Relaxed structures from a DFT study of HF adsorbed on Pt(111), with a quarter layer of O in fcc hollows (2×2)

They can include metastable forms and reference structures, such as a clean host or a free molecule. Learned potentials proposed many of the starting structures, and made any amorphous part.

A slab (FHO4Pt64), relaxed in r2SCAN+rVV10 with the first 32 atoms held:
70
Lattice="11.1024 0 0 -5.5512 9.615 0 0 0 25" pbc="T T F"
Pt 0 1.603 5
Pt 2.776 1.603 5
Pt 5.551 1.603 5
Pt 8.327 1.603 5
Pt -1.388 4.006 5
Pt 1.388 4.006 5
Pt 4.163 4.006 5
Pt 6.939 4.006 5
Pt -2.776 6.41 5
Pt 0 6.41 5
Pt 2.776 6.41 5
Pt 5.551 6.41 5
Pt -4.163 8.814 5
Pt -1.388 8.814 5
Pt 1.388 8.814 5
Pt 4.163 8.814 5
Pt 1.388 0.801 7.266
Pt 4.163 0.801 7.266
Pt 6.939 0.801 7.266
Pt 9.715 0.801 7.266
Pt 0 3.205 7.266
Pt 2.776 3.205 7.266
Pt 5.551 3.205 7.266
Pt 8.327 3.205 7.266
Pt -1.388 5.609 7.266
Pt 1.388 5.609 7.266
Pt 4.163 5.609 7.266
Pt 6.939 5.609 7.266
Pt -2.776 8.012 7.266
Pt 0 8.012 7.266
Pt 2.776 8.012 7.266
Pt 5.551 8.012 7.266
Pt -1.343 2.375 9.5
Pt 4.206 2.377 9.504
Pt -2.739 4.789 9.505
Pt 0.048 4.785 9.5
Pt 2.811 4.786 9.514
Pt 5.595 4.783 9.493
Pt -4.118 7.184 9.495
Pt 1.426 7.182 9.499
Pt -5.516 9.596 9.51
Pt -2.729 9.593 9.501
Pt 0.03 9.593 9.51
Pt 2.819 9.591 9.498
Pt 1.434 2.377 9.618
Pt 6.986 2.371 9.612
Pt -1.345 7.183 9.625
Pt 4.204 7.189 9.613
Pt -1.323 3.97 11.734
Pt 4.23 3.968 11.746
Pt -4.099 8.776 11.734
Pt 1.447 8.775 11.735
Pt 8.339 1.593 11.85
Pt 7.001 3.906 11.836
Pt 5.555 6.413 11.818
Pt 0.112 1.601 11.872
Pt 2.784 1.597 11.857
Pt 5.663 1.596 11.868
Pt 1.444 3.909 11.874
Pt -2.668 6.406 11.875
Pt 0.008 6.403 11.857
Pt 2.882 6.412 11.867
Pt -1.334 8.717 11.878
Pt 4.218 8.723 11.867
O 4.227 0.767 12.998
O 9.775 0.766 13
O 1.451 5.574 12.998
O 6.97 5.559 13.011
H 5.745 4.864 14.267
F 4.957 4.419 14.5

A slab (FHO4Pt64), relaxed in r2SCAN+rVV10 with the first 32 atoms held:
70
Lattice="11.1024 0 0 -5.5512 9.615 0 0 0 25" pbc="T T F"
Pt 0 1.603 5
Pt 2.776 1.603 5
Pt 5.551 1.603 5
Pt 8.327 1.603 5
Pt -1.388 4.006 5
Pt 1.388 4.006 5
Pt 4.163 4.006 5
Pt 6.939 4.006 5
Pt -2.776 6.41 5
Pt 0 6.41 5
Pt 2.776 6.41 5
Pt 5.551 6.41 5
Pt -4.163 8.814 5
Pt -1.388 8.814 5
Pt 1.388 8.814 5
Pt 4.163 8.814 5
Pt 1.388 0.801 7.266
Pt 4.163 0.801 7.266
Pt 6.939 0.801 7.266
Pt 9.715 0.801 7.266
Pt 0 3.205 7.266
Pt 2.776 3.205 7.266
Pt 5.551 3.205 7.266
Pt 8.327 3.205 7.266
Pt -1.388 5.609 7.266
Pt 1.388 5.609 7.266
Pt 4.163 5.609 7.266
Pt 6.939 5.609 7.266
Pt -2.776 8.012 7.266
Pt 0 8.012 7.266
Pt 2.776 8.012 7.266
Pt 5.551 8.012 7.266
Pt -1.342 2.374 9.499
Pt 4.203 2.377 9.495
Pt -2.74 4.787 9.509
Pt 0.048 4.782 9.499
Pt 2.809 4.789 9.511
Pt 5.596 4.786 9.5
Pt -4.122 7.183 9.5
Pt 1.431 7.184 9.504
Pt -5.519 9.595 9.511
Pt -2.733 9.594 9.495
Pt 0.036 9.594 9.503
Pt 2.82 9.591 9.503
Pt 1.435 2.376 9.625
Pt 6.988 2.382 9.612
Pt -1.344 7.179 9.612
Pt 4.209 7.185 9.618
Pt -1.323 3.969 11.735
Pt 4.225 3.969 11.734
Pt -4.101 8.779 11.735
Pt 1.451 8.777 11.745
Pt 5.662 1.609 11.835
Pt 8.338 1.601 11.849
Pt 0.007 6.401 11.85
Pt -1.337 8.714 11.835
Pt 0.109 1.601 11.874
Pt 2.784 1.597 11.859
Pt 1.444 3.912 11.874
Pt 6.995 3.915 11.869
Pt -2.668 6.406 11.869
Pt 2.887 6.409 11.874
Pt 5.559 6.405 11.853
Pt 4.22 8.717 11.874
O 4.249 0.752 13.012
O 9.771 0.767 12.998
O 1.445 5.577 12.998
O 6.999 5.574 13
H 5.459 0.051 14.269
F 0.692 9.213 14.503

A slab (FHO4Pt64), relaxed in r2SCAN+rVV10 with the first 32 atoms held:
70
Lattice="11.1024 0 0 -5.5512 9.615 0 0 0 25" pbc="T T F"
Pt 0 1.603 5
Pt 2.776 1.603 5
Pt 5.551 1.603 5
Pt 8.327 1.603 5
Pt -1.388 4.006 5
Pt 1.388 4.006 5
Pt 4.163 4.006 5
Pt 6.939 4.006 5
Pt -2.776 6.41 5
Pt 0 6.41 5
Pt 2.776 6.41 5
Pt 5.551 6.41 5
Pt -4.163 8.814 5
Pt -1.388 8.814 5
Pt 1.388 8.814 5
Pt 4.163 8.814 5
Pt 1.388 0.801 7.266
Pt 4.163 0.801 7.266
Pt 6.939 0.801 7.266
Pt 9.715 0.801 7.266
Pt 0 3.205 7.266
Pt 2.776 3.205 7.266
Pt 5.551 3.205 7.266
Pt 8.327 3.205 7.266
Pt -1.388 5.609 7.266
Pt 1.388 5.609 7.266
Pt 4.163 5.609 7.266
Pt 6.939 5.609 7.266
Pt -2.776 8.012 7.266
Pt 0 8.012 7.266
Pt 2.776 8.012 7.266
Pt 5.551 8.012 7.266
Pt -1.338 2.372 9.497
Pt 4.221 2.361 9.489
Pt -2.731 4.78 9.504
Pt 0.055 4.787 9.517
Pt 2.824 4.779 9.503
Pt 5.617 4.779 9.489
Pt -4.137 7.19 9.485
Pt 1.433 7.174 9.517
Pt -5.522 9.598 9.516
Pt -2.744 9.603 9.485
Pt 0.046 9.59 9.504
Pt 2.828 9.588 9.497
Pt 7.001 2.368 9.619
Pt -1.367 7.199 9.584
Pt 1.437 2.396 9.651
Pt 4.195 7.172 9.651
Pt 4.307 3.923 11.698
Pt -1.281 3.965 11.735
Pt 1.477 8.742 11.735
Pt -4.105 8.78 11.739
Pt 2.814 1.564 11.842
Pt -2.677 6.407 11.807
Pt 0.031 6.392 11.801
Pt 5.603 6.395 11.842
Pt -1.336 8.73 11.807
Pt 0.133 1.607 11.878
Pt 5.706 1.571 11.878
Pt 8.378 1.573 11.858
Pt 1.529 3.928 11.898
Pt 7.044 3.887 11.878
Pt 2.913 6.326 11.898
Pt 4.226 8.696 11.879
O 4.259 0.748 12.999
O 9.813 0.744 13.012
O 7.033 5.553 13
O 2.198 5.141 13.436
H 1.387 5.609 13.812
F 0.085 6.361 13.825

A slab (FHO4Pt64), relaxed in rev-vdW-DF2 with the first 32 atoms held:
70
Lattice="11.1835 0 0 -5.5917 9.6852 0 0 0 25.1825" pbc="T T F"
Pt 0 1.615 5.036
Pt 2.796 1.615 5.036
Pt 5.591 1.615 5.036
Pt 8.388 1.615 5.036
Pt -1.398 4.035 5.036
Pt 1.398 4.035 5.036
Pt 4.193 4.035 5.036
Pt 6.99 4.035 5.036
Pt -2.796 6.457 5.036
Pt 0 6.457 5.036
Pt 2.796 6.457 5.036
Pt 5.592 6.457 5.036
Pt -4.193 8.878 5.036
Pt -1.398 8.878 5.036
Pt 1.398 8.878 5.036
Pt 4.193 8.878 5.036
Pt 1.398 0.807 7.319
Pt 4.193 0.807 7.319
Pt 6.99 0.807 7.319
Pt 9.786 0.807 7.319
Pt 0 3.228 7.319
Pt 2.796 3.228 7.319
Pt 5.592 3.228 7.319
Pt 8.388 3.228 7.319
Pt -1.398 5.65 7.319
Pt 1.398 5.65 7.319
Pt 4.193 5.65 7.319
Pt 6.99 5.65 7.319
Pt -2.796 8.07 7.319
Pt 0 8.07 7.319
Pt 2.796 8.07 7.319
Pt 5.592 8.07 7.319
Pt -1.365 2.395 9.568
Pt 4.229 2.395 9.567
Pt -2.771 4.826 9.577
Pt 0.038 4.822 9.563
Pt 2.821 4.824 9.573
Pt 5.63 4.823 9.567
Pt -4.161 7.241 9.566
Pt 1.432 7.242 9.561
Pt -5.566 9.672 9.577
Pt -2.76 9.67 9.566
Pt 0.026 9.669 9.579
Pt 2.833 9.667 9.569
Pt 1.434 2.402 9.693
Pt 7.026 2.399 9.687
Pt -1.367 7.245 9.682
Pt 4.234 7.244 9.683
Pt -1.345 4.004 11.813
Pt 4.245 4.004 11.813
Pt -4.144 8.849 11.815
Pt 1.45 8.844 11.822
Pt 2.795 1.613 11.937
Pt 8.384 1.613 11.938
Pt -2.702 6.46 11.947
Pt -0.009 6.457 11.904
Pt 2.898 6.458 11.92
Pt 5.593 6.456 11.932
Pt -1.356 8.792 11.948
Pt 4.24 8.791 11.95
Pt 0.097 1.619 11.955
Pt 5.69 1.617 11.953
Pt 1.443 3.948 11.952
Pt 7.035 3.946 11.951
O 4.244 0.776 13.095
O 9.835 0.775 13.094
O 1.445 5.642 13.107
O 7.039 5.62 13.095
H 1.425 6.852 14.486
F 1.41 7.713 14.88

A slab (FHO4Pt64), relaxed in vdW-DF2 with the first 32 atoms held:
70
Lattice="11.6431 0 0 -5.8215 10.0832 0 0 0 26.2175" pbc="T T F"
Pt 0 1.681 5.243
Pt 2.911 1.681 5.243
Pt 5.821 1.681 5.243
Pt 8.732 1.681 5.243
Pt -1.456 4.201 5.243
Pt 1.456 4.201 5.243
Pt 4.366 4.201 5.243
Pt 7.277 4.201 5.243
Pt -2.911 6.722 5.243
Pt 0 6.722 5.243
Pt 2.911 6.722 5.243
Pt 5.821 6.722 5.243
Pt -4.366 9.243 5.243
Pt -1.456 9.243 5.243
Pt 1.456 9.243 5.243
Pt 4.366 9.243 5.243
Pt 1.456 0.84 7.62
Pt 4.366 0.84 7.62
Pt 7.277 0.84 7.62
Pt 10.188 0.84 7.62
Pt 0 3.361 7.62
Pt 2.911 3.361 7.62
Pt 5.821 3.361 7.62
Pt 8.732 3.361 7.62
Pt -1.456 5.882 7.62
Pt 1.456 5.882 7.62
Pt 4.366 5.882 7.62
Pt 7.277 5.882 7.62
Pt -2.911 8.402 7.62
Pt 0 8.402 7.62
Pt 2.911 8.402 7.62
Pt 5.821 8.402 7.62
Pt -1.41 2.487 9.959
Pt 4.411 2.487 9.959
Pt -2.877 5.022 9.974
Pt 0.052 5.019 9.958
Pt 2.944 5.022 9.973
Pt 5.873 5.019 9.959
Pt -4.322 7.529 9.959
Pt 1.501 7.529 9.958
Pt -5.788 10.064 9.974
Pt -2.86 10.061 9.959
Pt 0.034 10.064 9.973
Pt 2.962 10.061 9.959
Pt 1.505 2.489 10.072
Pt 7.327 2.492 10.075
Pt -1.409 7.535 10.072
Pt 4.419 7.535 10.073
Pt -1.375 4.157 12.29
Pt 4.442 4.158 12.29
Pt -4.29 9.199 12.293
Pt 1.533 9.195 12.291
Pt -0.025 6.736 12.446
Pt 0.155 1.69 12.48
Pt 2.897 1.686 12.461
Pt 5.979 1.691 12.478
Pt 8.717 1.689 12.46
Pt 1.524 4.05 12.467
Pt 7.346 4.06 12.478
Pt -2.758 6.733 12.478
Pt 3.076 6.738 12.466
Pt 5.81 6.731 12.462
Pt -1.388 9.105 12.478
Pt 4.436 9.104 12.48
O 4.438 0.799 13.524
O 10.26 0.798 13.524
O 1.526 5.841 13.523
O 7.349 5.84 13.524
H 1.467 5.924 15.296
F 1.414 5.998 16.238
